Relaxed surfaces of In25Se24 (Cm)

Miller indices refer to the conventional cell with roughly a = 14.0 Å, b = 24.2 Å, c = 9.6 Å, beta = 119.0°. A slab's termination, or an adsorbate's site, needn't be the most stable one. Unless it was free, the lattice is the bulk crystal's, which may come from another functional.

A (40-1) slab (100 In and 96 Se atoms), relaxed in r2SCAN+rVV10 with the first 70 atoms held:
196
Lattice="20.8568 0 0 6.4966 19.8192 0 0 0 28.2876" pbc="T T F"
Se 14.647 0.81 12.26
Se 5.333 13.666 12.26
Se 12.242 3.92 12.425
Se 20.297 7.154 12.361
Se 7.539 10.412 12.425
Se 17.864 10.43 12.415
Se 15.475 13.727 12.415
Se 13.12 17.059 12.361
Se 4.228 0.543 12.465
Se 1.833 3.849 12.465
Se 23.412 16.963 12.493
Se 10.003 7.248 12.58
Se 8.029 0.823 13.139
Se 16.077 4.127 13.115
Se 3.283 7.373 13.139
Se 21.696 10.517 13.094
Se 8.929 13.992 13.115
Se 19.318 13.997 13.137
Se 16.751 17.341 13.094
Se 18.427 0.798 13.168
Se 13.747 7.444 13.169
Se 11.355 10.745 13.169
Se 6.498 17.262 13.168
Se 5.559 4.028 13.313
In 24.131 14.534 13.607
In 21.327 18.403 13.607
In 12.565 1.627 13.701
In 20.606 4.903 13.717
In 5.46 11.433 13.701
In 11.078 18.054 13.717
In 2.127 1.541 13.755
In 10.196 4.896 13.801
In 7.828 8.164 13.801
In 18.275 8.185 13.752
In 13.471 14.816 13.752
In 15.945 11.553 13.996
In 18.371 3.272 14.127
In 16.046 6.575 14.144
In 24.058 9.837 14.101
In 21.658 12.961 14.052
In 11.246 13.2 14.144
In 8.832 16.438 14.127
In 19.062 16.543 14.052
In 27.245 19.74 14.122
In 16.841 19.797 14.101
In 7.952 3.264 14.17
In 5.579 6.54 14.17
In 13.612 9.862 14.361
In 21.824 15.813 14.985
Se 21.881 6.052 15.747
Se 12.567 18.908 15.747
Se 13.858 2.482 15.848
Se 6.675 12.395 15.848
Se 19.477 9.162 15.911
Se 14.773 15.654 15.911
Se 25.099 15.671 15.902
Se 22.71 18.969 15.902
Se 3.293 2.386 15.98
Se 11.463 5.785 15.952
Se 9.067 9.09 15.952
Se 17.238 12.49 16.067
Se 17.489 2.763 16.581
Se 15.263 6.065 16.626
Se 23.312 9.369 16.601
Se 10.517 12.615 16.626
Se 8.073 15.758 16.581
Se 16.164 19.234 16.601
Se 26.552 19.238 16.624
Se 20.981 12.685 16.656
Se 18.59 15.986 16.656
In 22.325 13.668 7.017
In 6.45 6.35 7.613
In 20.184 16.109 7.696
In 8.906 17.296 8.072
In 7.238 19.603 8.092
Se 12.716 1.672 8.537
Se 10.441 5.275 8.732
Se 2.271 1.765 8.83
Se 5.952 11.75 8.816
Se 24.167 14.964 8.833
Se 11.278 18.123 8.789
Se 21.635 18.275 8.819
Se 21.087 5.319 8.939
Se 18.467 8.513 8.876
Se 16.271 11.585 8.898
Se 14.02 14.98 8.906
Se 8.104 8.277 8.982
Se 14.443 5.364 9.426
Se 7.607 15.485 9.426
Se 17.963 15.582 9.416
Se 15.35 18.564 9.392
Se 6.354 2.34 9.506
Se 11.853 8.729 9.482
Se 20.643 12.375 9.467
Se 25.987 18.922 9.474
Se 16.82 2.152 9.567
Se 4.399 5.58 9.556
Se 22.583 8.702 9.566
Se 9.734 12.01 9.551
In 12.24 3.815 9.771
In 16.076 9.12 9.875
In 18.612 10.923 9.892
In 24.849 12.739 10.102
In 19.018 6.207 10.19
In 6.234 9.609 10.213
In 14.226 12.785 10.229
In 12.038 15.898 10.206
In 22.34 16.176 10.238
In 19.782 19.611 10.17
In 21.271 3.165 10.28
In 9.552 19.5 10.351
In 8.024 0.799 10.498
In 16.726 4.544 10.507
In 8.785 6.196 10.468
In 13.851 7.627 10.544
In 11.932 11.083 10.524
In 19.034 1.534 10.644
In 3.968 7.936 10.579
In 22.725 11.004 10.633
In 9.785 14.308 10.602
In 17.577 17.946 10.582
In 20.05 14.694 10.72
In 7.223 17.799 10.762
In 6.475 4.58 10.851
Se 7.222 2.712 16.664
Se 4.861 6.054 16.69
Se 12.844 9.262 16.791
In 1.243 3.718 16.999
In 14.177 0.224 17.121
In 10.421 19.785 17.07
In 11.803 3.534 17.241
In 19.793 6.883 17.163
In 7.023 10.15 17.204
In 4.639 13.416 17.217
In 12.682 16.686 17.17
In 9.417 6.802 17.298
In 17.443 10.144 17.298
In 15.067 13.407 17.262
In 19.846 1.952 17.395
In 23.223 16.772 17.494
In 8.096 18.236 17.474
In 18.475 18.429 17.53
In 9.516 1.881 17.599
In 17.523 5.236 17.616
In 23.27 11.812 17.613
In 10.434 15.081 17.553
In 7.147 5.2 17.723
In 4.761 8.498 17.666
In 12.799 11.723 17.697
In 15.19 8.484 17.796
In 20.886 15.093 17.81
Se 2.781 4.645 19.15
Se 13.3 4.527 19.215
Se 21.054 7.894 19.343
Se 8.389 11.129 19.331
Se 5.035 0.745 19.35
Se 10.597 7.844 19.385
Se 16.509 14.339 19.386
Se 13.655 17.653 19.447
Se 18.694 11.017 19.49
Se 5.542 14.465 19.469
Se 15.276 0.606 19.592
In 2.965 2.114 19.678
Se 23.815 17.489 19.911
Se 19.101 1.24 19.991
In 21.345 5.466 20.024
In 0.736 0.505 20.129
Se 8.678 1.358 20.116
In 13.274 2.171 20.082
Se 16.783 4.574 20.109
Se 3.93 7.923 20.147
In 8.09 8.448 20.108
In 16.125 11.674 20.137
In 6.139 12.078 20.065
Se 9.829 14.961 20.136
In 14.233 15.273 20.082
In 21.175 17.757 20.146
Se 7.64 17.857 20.062
Se 6.544 4.619 20.202
Se 14.429 7.912 20.219
In 18.413 8.421 20.182
Se 11.969 11.16 20.177
Se 22.567 11.676 20.159
Se 18.318 17.95 20.206
In 11.051 0.572 20.44
In 19.167 3.799 20.386
Se 20.618 15.195 20.4
In 9.245 4.224 20.496
In 3.907 10.455 20.484
In 11.987 13.678 20.481
In 10.853 17.817 20.997
In 11.847 6.115 21.232
In 23.654 14.591 21.195
In 6.121 6.933 21.783
In 14.128 10.197 21.835
In 16.439 6.901 21.881

A (130) slab (50 In and 48 Se atoms), relaxed in r2SCAN+rVV10 with the first 31 atoms held:
98
Lattice="9.5901 0 0 0.75 22.1167 0 0 0 28.0225" pbc="T T F"
Se 4.428 0.184 12.795
Se 6.149 3.897 12.804
Se 9.578 11.254 12.835
Se 1.806 14.937 12.835
Se 7.847 7.58 12.882
Se 3.453 18.603 12.862
In 3.543 11.751 13.166
In 0.626 1.965 13.934
In 2.344 5.61 14.03
In 9.237 20.397 13.966
In 6.011 13.182 14.116
In 7.555 16.74 14.057
In 4.083 9.021 14.22
Se 1.976 21.556 14.517
In 7.785 3.095 14.724
In 6.809 21.548 14.741
Se 2.848 3.126 14.785
In 9.505 6.771 14.79
Se 6.27 10.558 14.817
In 5.104 17.869 14.802
Se 9.778 17.953 14.835
Se 4.672 6.568 14.885
In 1.52 10.35 14.891
In 3.459 14.338 14.884
Se 8.251 14.305 14.862
Se 6.008 1.7 16.122
Se 7.874 5.269 16.238
Se 1.806 12.682 16.231
Se 5.15 20.103 16.227
Se 9.454 8.924 16.346
Se 3.404 16.536 16.344
In 3.557 0.614 7.506
In 8.764 7.276 7.574
In 2.488 14.628 7.602
Se 4.619 11.371 7.691
In 2.473 10.023 7.802
In 8.597 2.714 7.901
In 5.897 17.461 7.864
Se 8.965 0.154 7.982
Se 1.092 4.107 7.975
Se 5.934 14.951 7.994
Se 8.108 18.771 7.986
In 7.064 21.375 8.029
Se 2.409 7.507 8.059
In 9.659 11.227 8.58
In 3.484 18.633 8.615
In 6.181 3.904 8.657
Se 9.585 13.685 9.289
Se 6.35 6.311 9.38
Se 7.888 9.588 9.377
Se 1.769 16.935 9.386
Se 4.276 2.478 9.568
Se 3.301 20.976 9.579
In 4.124 11.686 10.206
In 8.538 0.483 10.642
In 0.682 4.295 10.575
In 5.861 15.254 10.621
In 7.532 18.918 10.637
In 2.341 7.882 10.677
In 1.546 12.828 11.218
In 6.067 1.656 11.355
Se 1.142 1.769 11.35
Se 2.912 5.413 11.443
In 7.835 5.415 11.388
In 9.5 9.015 11.411
Se 6.282 12.781 11.403
In 3.446 16.391 11.401
Se 8.082 16.48 11.444
In 5.068 20.102 11.366
Se 9.752 20.107 11.374
Se 4.487 9.232 11.472
In 1.29 21.656 17.119
In 2.421 3.377 17.302
In 0.862 17.591 17.37
In 4.213 7.235 17.496
In 5.825 10.678 17.495
In 7.624 14.543 17.465
In 7.694 0.66 17.925
In 9.519 4.538 18.068
Se 6.418 8.264 18.23
In 1.772 8.4 18.205
In 5.188 15.642 18.247
Se 2.558 0.914 18.319
In 3.381 11.815 18.254
Se 7.846 12.1 18.379
Se 1.97 19.567 18.448
Se 4.408 4.714 18.515
Se 9.772 15.514 18.55
In 5.984 19.624 18.665
Se 8.215 2.752 19.581
Se 0.419 6.577 19.732
Se 1.743 10.45 19.69
Se 3.874 13.942 19.714
Se 7.056 21.593 19.743
Se 5.335 17.613 19.93
In 1.164 2.258 20.117
In 2.38 4.881 20.2
In 6.231 12.535 20.795
